Relaxed surfaces of Ba3Ta2O8 (R-3m)

Miller indices refer to the conventional cell with roughly a = 6.0 Å, c = 21.4 Å. A slab's termination, or an adsorbate's site, needn't be the most stable one. Unless it was free, the lattice is the bulk crystal's, which may come from another functional.

A (01-12) slab (9 Ba, 24 O and 6 Ta atoms), relaxed in r2SCAN:
39
Lattice="6.0736 0 0 0 7.9319 0 0 0 29.609" pbc="T T F"
O 0.693 0.596 7.738
Ba 2.929 1.657 8.336
O 0.578 5.699 8.793
Ta 0.119 7.438 9.101
O 4.349 7.697 9.514
O 4.432 3.239 9.896
O 1.574 3.006 10.097
Ba 2.833 5.477 10.262
O 1.26 7.855 10.523
Ta 6.002 3.377 10.899
O 0.059 4.974 11.815
Ba 3.026 1.507 11.952
O 5.786 2.097 12.221
O 3.278 6.752 12.622
Ba 0.018 7.359 12.917
O 3.015 3.804 13.119
Ta 3.053 5.448 13.932
O 1.637 1.056 14.443
O 4.651 0.86 14.774
Ba 0.011 3.286 14.792
O 1.445 5.713 14.81
O 4.458 5.517 15.141
Ta 3.042 1.124 15.652
O 3.08 2.768 16.464
Ba 0.004 7.145 16.667
O 2.818 7.752 16.962
O 0.309 4.475 17.363
Ba 3.07 5.065 17.632
O 6.036 1.598 17.769
Ta 0.094 3.195 18.685
O 4.835 6.649 19.06
Ba 3.262 1.095 19.322
O 4.522 3.566 19.487
O 1.663 3.333 19.688
O 1.746 6.807 20.07
Ta 5.977 7.066 20.482
O 5.517 0.873 20.791
Ba 3.166 4.915 21.248
O 5.402 5.976 21.846

A (0001) slab (6 Ba, 16 O and 4 Ta atoms), relaxed in r2SCAN with the first 10 atoms held:
26
Lattice="6.0736 0 0 -3.0368 5.2598 0 0 0 28.6504" pbc="T T F"
Ta 0 0 12.308
O 0 1.748 12.925
O -1.523 4.386 12.925
O 1.523 4.386 12.925
Ba 3.037 1.753 13.636
Ba 0 3.507 15.015
O 1.514 0.874 15.725
O 4.56 0.874 15.725
O 3.037 3.512 15.725
Ta 0 0 16.342
Ba 0 0 8.076
O 3.037 0.024 8.588
O 1.539 2.618 8.588
O 4.535 2.618 8.588
Ta 3.037 1.753 9.234
O 0 0 10.451
Ba 0 3.507 10.671
O 3.037 1.753 11.086
O 0 3.507 17.564
Ba 3.037 1.753 17.98
O 0 0 18.2
Ta 0 3.507 19.416
O -1.498 2.642 20.062
O 1.498 2.642 20.062
O 0 5.236 20.062
Ba 0 0 20.574

A (10-11) slab (24 Ba, 64 O and 16 Ta atoms), relaxed in r2SCAN with the first 34 atoms held:
104
Lattice="7.9319 0 0 -3.2813 11.2216 0 0 0 36.2283" pbc="T T F"
O 4.144 4.857 14.638
O -1.462 10.468 14.638
Ta 2.494 5.541 15.078
Ta -3.113 11.152 15.078
Ta 4.482 1.43 16.043
Ta -1.125 7.041 16.043
O 2.832 2.114 16.483
O 5.157 7.725 16.483
O 5.808 2.519 16.744
O -0.957 5.333 16.744
O 0.202 8.129 16.744
O 1.368 10.943 16.744
O 0.001 0 16.923
O 2.326 5.61 16.923
Ba 0.528 3.068 17.098
Ba 2.853 8.679 17.098
Ba 4.651 4.647 18.114
Ba -0.956 10.258 18.114
Ba 6.448 0.615 19.13
Ba 0.841 6.226 19.13
O -0.957 3.684 19.305
O 1.368 9.295 19.305
O 1.167 1.165 19.484
O 2.326 3.962 19.484
O 3.493 6.776 19.484
O 4.652 9.572 19.484
O 4.144 1.57 19.745
O -1.462 7.181 19.745
Ta 2.494 2.254 20.185
Ta 4.819 7.864 20.185
Ta 6.807 3.753 21.15
Ta 1.201 9.364 21.15
O 5.157 4.437 21.591
O -0.45 10.048 21.591
Ba 4.547 11.212 8.474
Ba -1.56 7.187 9.031
Ba 3.973 1.804 9.147
O 1.435 2.271 9.136
O -1.1 10.188 9.069
O 4.241 4.506 9.204
O 4.033 8.495 9.153
O -0.214 4.963 9.336
O 2.134 10.657 9.343
O 6.555 2.086 9.397
O 0.974 7.753 9.451
Ta 0.012 3.227 9.879
Ta 2.359 8.886 9.879
Ta -1.146 10.375 10.905
Ta 4.371 4.768 10.999
O -2.862 11.003 11.167
O 5.682 6.048 11.402
O 3.381 0.405 11.5
O 4.75 3.09 11.713
O 0.082 3.275 11.737
O -0.942 8.74 11.748
O 2.411 8.906 11.739
O 2.781 5.248 11.808
Ba 0.509 6.334 11.834
Ba 6.095 0.732 12.024
Ba 2.35 2.464 13.091
Ba 4.637 7.948 13.078
Ba 6.464 3.894 14.026
Ba 0.82 9.445 14.007
O 4.641 1.361 14.198
O -0.961 6.946 14.194
O 0.002 1.633 14.363
O 2.334 7.276 14.436
O 3.485 10.081 14.363
O 1.137 4.429 14.472
O 1.361 7.629 21.793
O 2.557 10.476 21.756
O 6.973 2.051 21.865
O 0.209 4.824 21.865
O 2.335 2.323 22.03
O 4.655 7.959 22.034
Ba 2.875 5.46 22.221
Ba -2.769 11.011 22.202
Ba 4.626 1.22 23.137
Ba -0.943 6.957 23.151
Ba 0.881 2.952 24.205
Ba 3.186 8.571 24.394
O 0.913 9.657 24.42
O 6.894 0.408 24.491
O 2.226 0.593 24.515
O 1.283 5.999 24.489
O 4.637 6.165 24.481
O 3.595 3.279 24.729
O -1.988 8.857 24.826
O 6.557 3.902 25.061
Ta -0.676 10.137 25.229
Ta 4.841 4.53 25.323
Ta 6.964 0.456 26.349
Ta 1.336 6.02 26.349
O 0.421 1.598 26.832
O 2.721 7.152 26.777
O 1.561 4.248 26.885
O 3.909 9.942 26.892
O -0.546 10.399 27.025
O 5.541 1.412 27.092
Ba 3.003 1.879 27.082
O -0.339 6.41 27.076
O 4.795 4.717 27.159
Ba 5.254 7.718 27.197
Ba -0.853 3.693 27.755

A (01-15) slab (18 Ba, 48 O and 12 Ta atoms), relaxed in r2SCAN with the first 26 atoms held:
78
Lattice="6.0736 0 0 3.0368 11.2902 0 0 0 35.0479" pbc="T T F"
O 3.037 7.417 14.529
O 1.523 4.202 14.745
O 4.55 4.202 14.745
O 3.037 10.322 15.336
Ba 6.074 1.714 15.85
Ta 3.037 3.912 15.776
Ba 6.074 6.244 15.867
Ba 6.074 10.774 15.884
Ta 3.037 8.576 15.958
O 3.037 2.166 16.398
O 4.55 8.287 16.988
O 7.597 8.287 16.988
O 3.037 5.072 17.204
O 6.074 3.333 17.844
O 1.514 0.118 18.06
O 4.56 0.118 18.06
O 6.074 6.238 18.65
Ta 3.037 11.118 19.09
Ba 3.037 2.16 19.181
Ba 3.037 6.69 19.198
Ba 6.074 8.92 19.164
Ta 6.074 4.492 19.272
O 3.037 9.372 19.712
O 1.514 4.203 20.302
O 4.56 4.203 20.302
O 6.074 0.988 20.519
O 6.074 4.351 8.041
O 1.596 1.154 8.467
O 4.477 1.154 8.467
O 6.074 7.416 8.665
Ba 3.037 3.258 9.052
Ba 6.074 10.223 9.114
Ta 6.074 0.772 9.297
Ta 6.074 5.646 9.298
Ba 3.037 7.614 9.509
O 3.037 10.203 9.488
O 1.563 5.353 10.289
O 4.511 5.353 10.289
O 6.074 1.47 11.009
O 6.074 11.167 11.441
O 4.519 8.292 11.515
O 7.628 8.292 11.515
O 3.037 3.003 11.815
Ta 6.074 7.996 12.492
Ta 3.037 1.311 12.611
Ba 6.074 3.508 12.572
Ba 3.037 5.758 12.588
Ba 3.037 10.374 12.572
O 6.074 6.224 13.037
O 1.556 1.138 13.705
O 4.517 1.138 13.705
O 6.074 9.017 14.019
O 6.074 10.678 21.029
O 4.593 7.267 21.343
O 7.554 7.267 21.343
O 3.037 2.18 22.011
Ta 6.074 7.094 22.437
Ba 6.074 2.646 22.46
Ba 3.037 4.896 22.476
Ba 3.037 9.321 22.476
Ta 3.037 0.408 22.555
O 6.074 5.401 23.233
O 1.482 0.112 23.533
O 4.591 0.112 23.533
O 6.074 8.528 23.607
O 3.037 6.934 24.039
O 1.474 3.051 24.759
O 4.599 3.051 24.759
Ba 6.074 0.79 25.538
O 3.037 9.492 25.56
Ta 3.037 2.759 25.75
Ta 3.037 7.633 25.751
Ba 6.074 9.471 25.934
Ba 6.074 5.146 25.996
O 3.037 0.988 26.383
O 4.633 7.25 26.581
O 7.514 7.25 26.581
O 3.037 4.054 27.007

A (11-23) slab (18 Ba, 48 O and 12 Ta atoms), relaxed in r2SCAN with the first 28 atoms held:
78
Lattice="7.9319 0 0 2.3253 10.2595 0 0 0 34.2434" pbc="T T F"
Ba 7.404 7.311 14.058
Ba 7.091 0.191 14.599
O 8.889 5.171 14.878
Ta 1.125 3.341 15.121
O 5.605 5.019 15.171
O 6.764 10.149 15.18
O 3.788 9.928 15.608
Ba 3.281 6.447 15.725
O 2.775 2.967 15.843
O 7.73 2.745 16.27
O 8.889 7.876 16.279
Ta 5.438 9.554 16.33
O 5.605 7.724 16.572
Ba 5.079 2.444 16.851
Ba 7.091 5.584 17.392
O 6.564 0.304 17.671
Ta 9.057 8.734 17.914
O 3.28 0.153 17.964
O 4.439 5.283 17.973
O 1.462 5.062 18.401
Ba 0.956 1.581 18.518
O 2.775 8.36 18.636
O 6.564 3.009 19.072
Ta 3.113 4.688 19.123
O 7.73 8.138 19.063
O 3.28 2.858 19.365
Ba 5.079 7.838 19.644
Ba 4.765 0.718 20.185
O 2.827 1.541 8.249
Ba 3.757 9.842 9.136
O 3.715 4.427 9.387
Ta 3.263 2.643 9.648
O 9.075 9.835 9.745
O 5.972 8.89 9.973
Ba 5.477 6.12 10.356
O 1.678 2.652 10.649
O 4.55 1.852 10.746
Ta 7.705 8.99 10.685
O 3.25 7.334 10.754
O 7.971 7.179 10.983
Ba 7.146 1.794 11.398
Ba 1.602 5.16 11.611
O 3.4 10.058 12.004
O 6.686 4.661 12.245
Ta 3.448 8.228 12.356
O 7.787 9.737 12.386
O 3.727 4.527 12.92
Ba 3.263 1.141 12.996
O 5.053 7.631 13.036
Ta 5.418 4.168 13.537
O 2.104 7.733 13.523
O 0.875 2.391 13.551
O 5.595 2.345 13.807
O 6.574 5.684 20.436
O 2.133 0.296 20.72
Ta 6.751 3.861 20.706
O 3.363 5.637 20.692
O 7.117 0.397 21.207
Ba 8.906 6.888 21.247
O 8.443 3.502 21.323
O 6.708 8.55 21.857
Ta 3.115 10.06 21.887
O 5.483 3.367 21.999
O 3.163 8.23 22.239
Ba 2.635 2.869 22.633
Ba 5.023 6.234 22.846
O 4.198 0.85 23.26
O 0.988 0.694 23.489
O 7.619 6.176 23.497
O 2.559 5.376 23.594
Ta 6.789 9.297 23.558
Ba 6.692 1.909 23.887
O 8.523 9.398 24.27
O 5.42 8.453 24.498
Ta 8.907 5.385 24.595
O 8.454 3.602 24.857
Ba 2.805 8.446 25.107
O 9.342 6.487 25.995
